Relaxed crystal structures

GaP (F-43m), relaxed in r2SCAN+rVV10:
{"group": "F-43m", "cell": {"a": 5.439}, "sites": [["Ga", "4a", 0, 0, 0], ["P", "4c", 0.25, 0.25, 0.25]]}
